Relaxed structures: Pm-3m LiTl(110) on Ia-3 La2O3(110)

6 cells of LiTl(110) on 1 of La2O3(110), with [001] along [1-1-1]; the film is strained by −4.6% and −4.6% in the plane and +2.5% along its normal. The learned potential PET-MAD placed the film on the substrate, for up to three pairs of terminations. DFT then relaxed up to 6 Å on each side of the interface, with the rest of the substrate held and the rest of the film rigid, and the same atoms of each slab alone.

The interface (40 La, 30 Li, 60 O and 30 Tl atoms), relaxed in r2SCAN+rVV10:
160
Lattice="9.8162 0 0 -3.2721 9.2548 0 0 0 44.8" pbc="T T F"
La 1.867 5.608 6.835
O 5.573 0.933 6.886
O 5.866 8.563 6.931
O 4.21 5.542 7.018
La -1.835 7.83 7.042
La 4.71 3.201 7.075
O -0.43 5.976 7.126
La 7.859 1.274 7.237
O 2.182 3.456 7.238
O 6.941 3.511 7.333
La 4.751 7.072 8.633
O -0.828 9.176 8.551
O 2.235 6.875 8.715
O -0.577 2.401 8.86
La -1.573 4.601 8.856
La 1.604 9.248 8.907
O 7.155 6.83 8.956
O 7.274 0.117 9.203
La 1.767 2.192 9.168
O 4.268 2.349 9.188
La -1.453 7.955 10.746
O 7.106 3.474 10.779
O 4.337 5.976 10.768
La 8.341 1.429 10.944
O -0.543 5.659 10.889
La 1.822 6.041 10.945
O 2.224 3.686 11.017
O 0.886 0.883 11.096
O 0.866 8.359 11.081
La 4.739 3.617 11.154
O 4.167 9.246 12.626
La 7.994 4.759 12.697
O -2.488 7.166 12.715
O 4.056 2.019 12.836
La 1.636 2.314 12.926
La 4.908 6.941 12.926
O -0.784 2.609 13.015
O 2.488 6.716 13.136
O 5.649 4.636 13.226
La 1.822 9.123 13.154
La 8.367 1.025 14.701
O 2.377 3.726 14.772
O -0.895 5.52 14.787
O 1.041 0.953 14.862
La 4.722 3.207 14.93
La -1.823 7.834 14.93
O 0.551 8.241 14.997
O 5.993 1.169 15.087
O 5.503 7.937 15.072
La 1.45 5.916 15.158
O 5.76 4.558 16.633
O 8.775 2.271 16.723
La 1.45 2.446 16.705
O 2.721 7.071 16.844
La 4.908 0 16.933
La -1.636 4.627 16.933
O 3.823 2.184 17.023
O -2.231 6.984 17.144
O 0.784 4.697 17.233
La 5.095 6.809 17.162
La 5.095 3.339 18.709
O 1.041 1.318 18.794
O 0.551 8.085 18.779
O 5.993 1.014 18.869
La 8.367 1.421 18.937
La 1.822 6.048 18.937
O 5.503 8.302 19.005
O 7.439 3.735 19.08
O 4.167 5.529 19.094
La -1.823 8.23 19.165
La 4.713 0.14 20.712
O 4.049 2.565 20.736
O 0.907 4.628 20.653
O 7.333 6.638 20.848
La 1.643 2.32 20.953
La 4.902 6.924 20.958
O 2.491 7.246 21.041
O 9.041 2.106 21.118
La -1.429 4.497 21.149
O 2.374 0.014 21.232
O 5.589 0.913 22.802
La 1.851 5.671 22.777
O 5.635 8.312 22.822
O 4.306 5.619 22.927
La -1.827 7.827 22.948
La 4.706 3.239 22.989
O 7.116 3.642 23.041
La 7.983 1.276 23.131
O 2.207 3.285 23.148
O -0.543 5.758 23.127
O 2.251 6.976 24.717
O -0.902 9.227 24.666
O -0.556 2.374 24.78
La 4.758 7.161 24.778
La 4.918 0.021 24.898
La -1.618 4.633 24.855
O 7.118 6.724 24.921
O 7.298 0.114 25.082
O 4.247 2.324 25.083
La 1.814 2.153 25.178
Li -1.745 8.027 25.961
Li 8.377 1.269 26.126
Li 1.81 6.316 26.384
Li 4.818 2.842 26.729
Tl 0.072 4.032 27.815
Tl 3.583 0.232 28.118
Tl 6.829 4.5 28.062
Tl 3.255 8.515 28.079
Tl 3.232 4.583 28.234
Tl -3.191 9.112 28.265
Li 5.136 6.627 28.405
Li 1.783 2.118 28.654
Tl 0.167 6.673 29.317
Tl 6.715 1.914 29.734
Li 5.212 4.297 30.621
Li -1.444 4.362 30.642
Tl 6.776 6.712 30.61
Li 1.604 4.391 30.685
Li -1.361 8.933 30.661
Li 4.973 8.926 30.718
Tl 0.088 1.947 30.763
Tl 3.461 2.107 30.801
Tl 3.41 6.569 30.766
Li 1.754 8.912 30.784
Li 1.786 2.026 33.219
Li 5.058 2.026 33.219
Li 8.33 2.026 33.219
Tl 0.15 4.34 33.219
Tl 3.422 4.34 33.219
Tl 6.694 4.34 33.219
Li -1.486 6.653 33.219
Li 1.786 6.653 33.219
Li 5.058 6.653 33.219
Tl -3.122 8.967 33.219
Tl 0.15 8.967 33.219
Tl 3.422 8.967 33.219
Li -1.488 4.345 35.58
Li 1.784 4.345 35.58
Li 5.056 4.345 35.58
Li -1.488 8.972 35.58
Li 1.784 8.972 35.58
Li 5.056 8.972 35.58
Tl 0.148 2.03 35.799
Tl 3.42 2.03 35.799
Tl 6.692 2.03 35.799
Tl 0.148 6.658 35.799
Tl 3.42 6.658 35.799
Tl 6.692 6.658 35.799
Tl 0.138 4.347 38.138
Tl 3.41 4.347 38.138
Tl 6.682 4.347 38.138
Tl -3.134 8.974 38.138
Tl 0.138 8.974 38.138
Tl 3.41 8.974 38.138
Li 1.776 2.033 38.269
Li 5.048 2.033 38.269
Li 8.32 2.033 38.269
Li -1.496 6.66 38.269
Li 1.776 6.66 38.269
Li 5.048 6.66 38.269

The strained slab of Pm-3m LiTl(110) alone (30 Li and 30 Tl atoms), relaxed in r2SCAN+rVV10:
60
Lattice="9.8162 0 0 -3.2721 9.2548 0 0 0 24" pbc="T T F"
Li 1.767 2.123 6.822
Li 5.038 2.123 6.81
Li 8.312 2.123 6.812
Li -1.505 6.749 6.819
Li 1.766 6.751 6.815
Li 5.04 6.75 6.827
Tl 0.131 4.436 6.934
Tl 3.403 4.437 6.93
Tl 6.675 4.436 6.934
Tl -3.141 9.064 6.923
Tl 0.131 9.063 6.934
Tl 3.402 9.064 6.935
Tl 0.132 2.12 9.363
Tl 3.407 2.124 9.364
Tl 6.678 2.123 9.365
Tl 0.135 6.75 9.367
Tl 3.404 6.749 9.366
Tl 6.679 6.752 9.364
Li 1.769 4.434 9.55
Li 5.042 4.439 9.549
Li -1.502 9.065 9.548
Li 5.041 9.063 9.548
Li -1.502 4.437 9.551
Li 1.769 9.065 9.553
Li 1.771 2.119 11.994
Li 5.043 2.119 11.994
Li 8.316 2.119 11.994
Tl 0.135 4.433 11.994
Tl 3.407 4.433 11.994
Tl 6.679 4.433 11.994
Li -1.501 6.746 11.994
Li 1.771 6.746 11.994
Li 5.043 6.746 11.994
Tl -3.137 9.06 11.994
Tl 0.135 9.06 11.994
Tl 3.407 9.06 11.994
Li -1.503 4.438 14.355
Li 1.769 4.438 14.355
Li 5.041 4.438 14.355
Li -1.503 9.065 14.355
Li 1.769 9.065 14.355
Li 5.041 9.065 14.355
Tl 0.134 2.123 14.574
Tl 3.406 2.123 14.574
Tl 6.678 2.123 14.574
Tl 0.133 6.751 14.574
Tl 3.406 6.751 14.574
Tl 6.678 6.751 14.574
Tl 0.124 4.44 16.913
Tl 3.396 4.44 16.913
Tl 6.668 4.44 16.913
Tl -3.149 9.067 16.913
Tl 0.123 9.067 16.913
Tl 3.396 9.067 16.913
Li 1.761 2.126 17.044
Li 5.034 2.126 17.044
Li 8.306 2.126 17.044
Li -1.511 6.753 17.044
Li 1.761 6.753 17.044
Li 5.033 6.753 17.044

The interface (40 La, 30 Li, 60 O and 30 Tl atoms), relaxed in r2SCAN+rVV10:
160
Lattice="9.8162 0 0 -3.2721 9.2548 0 0 0 44.8" pbc="T T F"
O 0.89 4.561 6.82
La 4.711 0.272 6.877
O 4.1 2.507 6.888
O 7.115 6.402 7.02
La 1.665 2.4 7.108
La 4.948 6.988 7.081
O 2.652 7.501 7.1
La -1.365 4.477 7.267
O 2.568 0.045 7.432
O -0.659 2.122 7.358
La 1.816 5.771 8.597
O 5.627 0.937 8.85
O 4.325 5.663 8.804
O 5.628 8.332 8.764
La -1.796 7.83 8.887
La 4.753 3.272 8.984
O 2.262 3.368 9.128
O 7.13 3.611 9.079
O -0.551 5.779 9.08
La 8.031 1.32 9.194
O 2.236 6.903 10.743
O -0.788 9.168 10.678
La 4.723 7.082 10.775
O -0.532 2.456 10.901
La 4.898 0.006 10.981
La -1.616 4.638 10.981
O 7.094 6.813 11.031
La 1.826 2.185 11.192
O 4.312 2.358 11.191
O 7.343 0.053 11.274
La -1.45 7.966 12.732
O 7.095 3.458 12.803
O 4.314 5.945 12.818
O -0.551 5.642 12.893
La 8.367 1.421 12.961
O 2.231 3.675 13.029
La 1.822 6.048 12.961
O 0.895 0.901 13.118
O 0.895 8.362 13.104
La 4.722 3.602 13.189
La 7.994 4.759 14.736
O 4.167 9.246 14.664
O -2.488 7.166 14.754
O 4.056 2.019 14.875
La 1.636 2.314 14.965
La 4.908 6.941 14.965
O -0.784 2.609 15.054
O 2.488 6.716 15.175
La 1.822 9.123 15.193
O 5.649 4.636 15.265
La 8.367 1.025 16.74
O 2.377 3.726 16.811
O -0.895 5.52 16.826
O 1.041 0.953 16.9
La 4.722 3.207 16.968
La -1.823 7.834 16.968
O 0.551 8.241 17.036
O 5.993 1.169 17.126
O 5.503 7.937 17.111
La 1.45 5.916 17.197
La 1.45 2.446 18.744
O 5.76 4.558 18.672
O 8.775 2.271 18.761
O 2.721 7.071 18.883
La 4.908 0 18.972
La -1.636 4.627 18.972
O 3.823 2.184 19.062
La 5.095 6.809 19.2
O -2.231 6.984 19.183
O 0.784 4.697 19.272
O 1.054 1.32 20.847
La 5.094 3.334 20.754
O 0.537 8.079 20.811
O 6.002 1.01 20.897
La 8.368 1.422 20.975
La 1.827 6.05 20.971
O 5.521 8.316 21.021
O 7.458 3.753 21.123
O 4.164 5.529 21.105
La -1.819 8.247 21.195
La 4.739 0.126 22.775
O 4.036 2.546 22.762
O 0.942 4.647 22.756
La 1.657 2.312 23.033
O 7.367 6.703 22.956
La 4.886 6.948 22.962
O 2.469 7.217 23.056
O 9.055 2.076 23.21
La -1.426 4.522 23.178
O -0.913 9.241 23.37
O 5.857 1.032 24.571
O 4.269 5.529 24.727
La 1.87 5.62 24.75
O 7.09 3.603 24.825
O 5.629 8.297 24.829
La 4.759 3.212 24.957
La -1.865 7.856 24.952
La 7.965 1.277 25.101
O 2.271 3.33 25.1
O -0.609 5.854 25.321
Li 4.849 6.906 25.98
Li 7.821 4.694 26.071
Li 1.81 2.648 26.731
Li -0.126 5.86 27.263
Tl 2.17 7.797 27.703
Tl 0.243 0.369 27.981
Tl -1.104 3.157 28.131
Tl 3.811 4.967 28.11
Tl 4.305 1.777 28.157
Tl 6.976 6.398 28.173
Li 7.031 0.897 28.345
Li -0.485 8.67 28.274
Tl 1.274 3.9 29.915
Tl 4.561 8.246 30.037
Tl 0.115 7.067 30.417
Li 5.119 0.074 30.487
Tl 6.555 2.542 30.505
Li -1.448 4.781 30.544
Tl 2.302 0.929 30.629
Li -0.552 1.596 30.639
Li -2.565 7.891 30.649
Li 3.852 3.245 30.717
Li 2.741 6.2 30.69
Tl 5.612 5.461 30.781
Tl 0.129 0.135 33.128
Li 7.218 0.907 33.128
Tl 4.491 1.678 33.128
Li 1.765 2.449 33.128
Tl -0.962 3.22 33.128
Li 6.127 3.991 33.128
Tl 3.401 4.763 33.128
Li 0.674 5.534 33.128
Tl -2.053 6.305 33.128
Li 5.037 7.076 33.128
Tl 2.31 7.848 33.128
Li -0.417 8.619 33.128
Li 5.042 0.135 35.49
Li -0.411 1.678 35.49
Li 3.952 3.22 35.49
Li -1.502 4.763 35.49
Li 2.861 6.305 35.49
Li -2.592 7.848 35.49
Tl 2.315 0.906 35.709
Tl 6.678 2.449 35.709
Tl 1.224 3.991 35.709
Tl 5.587 5.534 35.709
Tl 0.133 7.076 35.709
Tl 4.496 8.619 35.709
Tl 0.139 0.127 38.048
Tl 4.502 1.669 38.048
Tl -0.951 3.211 38.048
Tl 3.411 4.754 38.048
Tl -2.042 6.296 38.048
Tl 2.321 7.839 38.048
Li 7.228 0.899 38.178
Li 1.775 2.442 38.178
Li 6.137 3.985 38.178
Li 0.684 5.527 38.178
Li 5.047 7.069 38.178
Li -0.407 8.612 38.178
